Relaxed structures from a DFT study of N on O's site next to interstitial H in ZnO (P63mc)

They can include metastable forms and reference structures, such as a clean host or a free molecule. Learned potentials proposed many of the starting structures, and made any amorphous part.

A periodic cell (HNO149Zn150), relaxed in HSEsol:
301
Lattice="16.0773 0 0 -8.0386 13.9233 0 0 0 15.5023" pbc="T T T"
Zn 4.851 4.671 0.004
Zn 6.437 7.422 -0.001
Zn 8.026 10.17 0.004
Zn -3.238 13.008 0.005
Zn 3.231 1.976 0.085
Zn -6.527 12.922 0.085
O 0.034 1.836 1.925
O 12.88 1.848 1.953
O 3.237 1.882 2.029
O 6.44 1.858 1.964
O 9.657 1.854 1.96
O -1.592 4.629 1.953
O 1.615 4.645 1.96
O 8.048 4.639 1.963
O 11.265 4.635 1.959
O 4.835 4.65 1.969
O -3.209 7.418 1.96
O -0.001 7.429 1.96
O 3.216 7.428 1.961
O 6.436 7.422 1.964
O 9.653 7.419 1.963
O -4.82 10.201 1.964
O -1.611 10.212 1.962
O 1.604 10.212 1.962
O 4.822 10.208 1.961
O 8.037 10.195 1.969
O -6.443 12.963 2.029
O -3.22 12.998 1.971
O -0.003 12.997 1.962
O 3.212 12.994 1.96
O 6.431 12.987 1.96
Zn 1.629 0.916 2.589
Zn 4.843 0.927 2.599
Zn 8.048 0.93 2.58
Zn 11.267 0.928 2.574
Zn 14.496 0.926 2.561
Zn 0.015 3.691 2.561
Zn 3.225 3.747 2.612
Zn 6.44 3.714 2.584
Zn 9.656 3.71 2.579
Zn 12.874 3.706 2.571
Zn -1.601 6.486 2.574
Zn 1.606 6.503 2.578
Zn 4.825 6.507 2.586
Zn 8.044 6.494 2.583
Zn 11.261 6.49 2.579
Zn -3.212 9.273 2.58
Zn -0.004 9.284 2.581
Zn 3.211 9.284 2.58
Zn 6.424 9.276 2.586
Zn 9.65 9.274 2.584
Zn -4.812 12.05 2.599
Zn 8.014 12.041 2.612
Zn -1.609 12.068 2.582
Zn 1.604 12.069 2.581
Zn 4.818 12.066 2.578
O 8.043 0.929 4.546
O 11.258 0.927 4.54
O 14.477 0.927 4.53
O 0.005 3.706 4.53
O 6.435 3.714 4.549
O 9.651 3.712 4.545
O 12.866 3.71 4.536
O -1.605 6.494 4.54
O 1.606 6.501 4.543
O 4.823 6.502 4.55
O 8.04 6.496 4.548
O 11.257 6.494 4.545
O -3.214 9.278 4.546
O -0.002 9.284 4.546
O 3.213 9.284 4.546
O 6.427 9.28 4.55
O 9.647 9.277 4.549
O -1.607 12.066 4.547
O 1.605 12.068 4.546
O 4.819 12.066 4.543
O 1.613 0.925 4.555
O 4.832 0.927 4.561
O 3.22 3.724 4.569
O -4.818 12.059 4.561
O 8.031 12.057 4.569
Zn 0.004 1.854 5.161
Zn 3.221 1.859 5.163
Zn 6.439 1.859 5.171
Zn 9.652 1.855 5.163
Zn 12.868 1.854 5.152
Zn -1.603 4.637 5.152
Zn 1.602 4.646 5.162
Zn 4.834 4.648 5.173
Zn 8.045 4.64 5.166
Zn 11.26 4.637 5.162
Zn -3.212 7.421 5.163
Zn -0.002 7.428 5.162
Zn 3.214 7.428 5.166
Zn 6.433 7.424 5.169
Zn 9.65 7.421 5.166
Zn -4.821 10.201 5.171
Zn -1.61 10.211 5.167
Zn 1.605 10.212 5.165
Zn 4.82 10.211 5.166
Zn 8.038 10.198 5.173
Zn -6.431 12.988 5.163
Zn -3.212 12.993 5.173
Zn -0.002 12.996 5.167
Zn 3.213 12.996 5.162
Zn 6.423 12.997 5.162
O -0.005 1.859 7.126
O 3.216 1.86 7.13
O 6.433 1.859 7.134
O 9.645 1.856 7.128
O 12.858 1.858 7.118
O -1.611 4.643 7.118
O 1.605 4.648 7.125
O 4.828 4.646 7.136
O 8.04 4.641 7.131
O 11.255 4.641 7.127
O -3.216 7.426 7.128
O -0.003 7.429 7.128
O 3.214 7.428 7.13
O 6.431 7.425 7.133
O 9.647 7.424 7.131
O -4.825 10.207 7.134
O -1.611 10.213 7.132
O 1.604 10.212 7.13
O 4.82 10.21 7.13
O 8.037 10.204 7.136
O -6.434 12.993 7.13
O -3.216 12.995 7.135
O -0.004 12.996 7.132
O 3.211 12.996 7.128
O 6.423 12.994 7.125
Zn 1.607 0.928 7.735
Zn 4.824 0.929 7.746
Zn 11.253 0.929 7.745
Zn 14.462 0.927 7.735
Zn -0.003 3.719 7.735
Zn 3.214 3.719 7.738
Zn 9.648 3.712 7.748
Zn 12.863 3.712 7.742
Zn -1.609 6.497 7.745
Zn 1.605 6.502 7.748
Zn 8.039 6.497 7.75
Zn 11.255 6.496 7.748
Zn -0.004 9.284 7.749
Zn 3.211 9.284 7.748
Zn -4.824 12.065 7.746
Zn 1.604 12.069 7.749
Zn 4.818 12.067 7.748
Zn 8.032 12.065 7.738
Zn 8.039 0.929 7.752
Zn 6.433 3.715 7.754
Zn 4.821 6.501 7.752
Zn -3.216 9.281 7.752
Zn 6.426 9.281 7.752
Zn 9.646 9.279 7.754
Zn -1.611 12.068 7.757
O 1.598 0.933 9.701
O 4.822 0.929 9.71
O 8.033 0.931 9.717
O 11.247 0.929 9.71
O 14.453 0.924 9.697
O -0.005 3.729 9.697
O 3.212 3.724 9.702
O 6.429 3.715 9.718
O 9.645 3.713 9.713
O 12.861 3.713 9.708
O -1.612 6.502 9.71
O 1.603 6.505 9.713
O 4.82 6.502 9.716
O 8.038 6.498 9.715
O 11.253 6.498 9.713
O -3.22 9.285 9.717
O -0.007 9.287 9.715
O 3.209 9.286 9.713
O 6.426 9.282 9.716
O 9.644 9.282 9.718
O -4.825 12.067 9.71
O -1.618 12.072 9.722
O 1.599 12.07 9.715
O 4.815 12.067 9.713
O 8.027 12.064 9.702
Zn -0.019 1.867 10.284
Zn 3.212 1.865 10.308
Zn 6.425 1.858 10.336
Zn 9.642 1.857 10.333
Zn 12.854 1.857 10.328
Zn -1.612 4.647 10.328
Zn 1.605 4.646 10.327
Zn 4.82 4.644 10.331
Zn 8.038 4.642 10.334
Zn 11.253 4.641 10.329
Zn -3.219 7.429 10.333
Zn -0.005 7.431 10.331
Zn 3.212 7.43 10.331
Zn 6.43 7.426 10.333
Zn 9.645 7.426 10.334
Zn -4.828 10.215 10.336
Zn -1.614 10.215 10.336
Zn 1.602 10.214 10.332
Zn 4.818 10.211 10.331
Zn 8.034 10.212 10.331
Zn -6.44 12.993 10.308
Zn -3.227 13.001 10.343
Zn -0.008 12.998 10.336
Zn 3.208 12.997 10.331
Zn 6.425 12.994 10.327
O -0.055 1.888 12.243
O 3.202 1.871 12.265
O 6.42 1.86 12.303
O 9.639 1.856 12.298
O 12.849 1.857 12.294
O 1.605 4.648 12.293
O 4.822 4.645 12.296
O 8.039 4.641 12.299
O 11.253 4.641 12.295
O -1.614 4.651 12.294
O -3.219 7.432 12.298
O -0.005 7.433 12.297
O 3.212 7.43 12.296
O 6.431 7.425 12.297
O 9.646 7.425 12.299
O -4.832 10.218 12.303
O -1.617 10.221 12.302
O 1.6 10.214 12.297
O 4.817 10.211 12.296
O 8.034 10.209 12.296
O -6.45 12.999 12.265
O -3.24 13.009 12.312
O -0.014 12.998 12.302
O 3.206 12.996 12.297
O 6.423 12.994 12.293
Zn 1.536 0.969 12.831
Zn 8.029 0.932 12.917
Zn 11.246 0.928 12.916
Zn 14.455 0.926 12.906
Zn 4.8 0.951 12.922
Zn -0.006 3.726 12.906
Zn 3.212 3.713 12.914
Zn 6.428 3.718 12.917
Zn 9.646 3.713 12.915
Zn 12.861 3.713 12.91
Zn -1.612 6.505 12.916
Zn 1.604 6.504 12.912
Zn 4.82 6.501 12.913
Zn 8.038 6.498 12.917
Zn 11.254 6.497 12.915
Zn -3.224 9.288 12.917
Zn -0.009 9.29 12.915
Zn 3.208 9.286 12.915
Zn 6.426 9.283 12.913
Zn 9.64 9.282 12.917
Zn -4.854 12.075 12.922
Zn -1.628 12.079 12.92
Zn 1.596 12.07 12.915
Zn 4.815 12.067 12.912
Zn 8.037 12.069 12.914
H 2.602 0.354 14.515
N 1.754 0.844 14.829
O 8.043 0.932 14.883
O 11.271 0.93 14.882
O 14.514 0.921 14.873
O 4.806 0.952 14.896
O 0.028 3.678 14.873
O 6.44 3.718 14.884
O 9.658 3.71 14.88
O 12.878 3.703 14.876
O 3.238 3.776 14.879
O -1.601 6.482 14.882
O 1.601 6.51 14.877
O 4.825 6.516 14.878
O 8.043 6.494 14.882
O 11.262 6.489 14.88
O -3.217 9.276 14.883
O -0.011 9.29 14.881
O 3.205 9.288 14.88
O 6.415 9.271 14.878
O 9.647 9.272 14.884
O 7.995 12.015 14.879
O -4.853 12.069 14.896
O -1.628 12.079 14.887
O 1.595 12.072 14.881
O 4.809 12.066 14.877
Zn 0.099 1.799 15.453
Zn 12.895 1.846 15.49
Zn 6.433 1.858 15.499
Zn 9.657 1.854 15.497
Zn -1.582 4.618 15.49
Zn 8.052 4.638 15.5
Zn 11.27 4.632 15.496
Zn 1.607 4.658 15.495
Zn -3.208 7.417 15.497
Zn -0.006 7.434 15.497
Zn 3.213 7.432 15.497
Zn 9.656 7.415 15.5
Zn -4.824 10.208 15.498
Zn -1.618 10.219 15.499
Zn 1.599 10.215 15.499
Zn 4.816 10.209 15.497
Zn -0.013 12.999 15.499
Zn 3.205 12.996 15.497
Zn 6.415 12.987 15.495
